Relaxed crystal structures

MgAs4 (P41212), relaxed in r2SCAN+rVV10:
{"group": "P4_12_12", "cell": {"a": 5.407, "c": 15.824}, "sites": [["Mg", "4a", 0.1964, 0.1964, 0], ["As", "8b", 0.0217, 0.899, 0.1251], ["As", "8b", 0.0668, 0.6758, 0.7971]]}

Mg2ZnAs2 (P3m1), relaxed in r2SCAN+rVV10:
{"group": "P3m1", "cell": {"a": 4.13, "c": 6.706}, "sites": [["Mg", "1a", 0, 0, 0], ["Mg", "1b", "1/3", "2/3", 0.3633], ["Zn", "1c", "2/3", "1/3", 0.7369], ["As", "1a", 0, 0, 0.6074], ["As", "1c", "2/3", "1/3", 0.139]]}
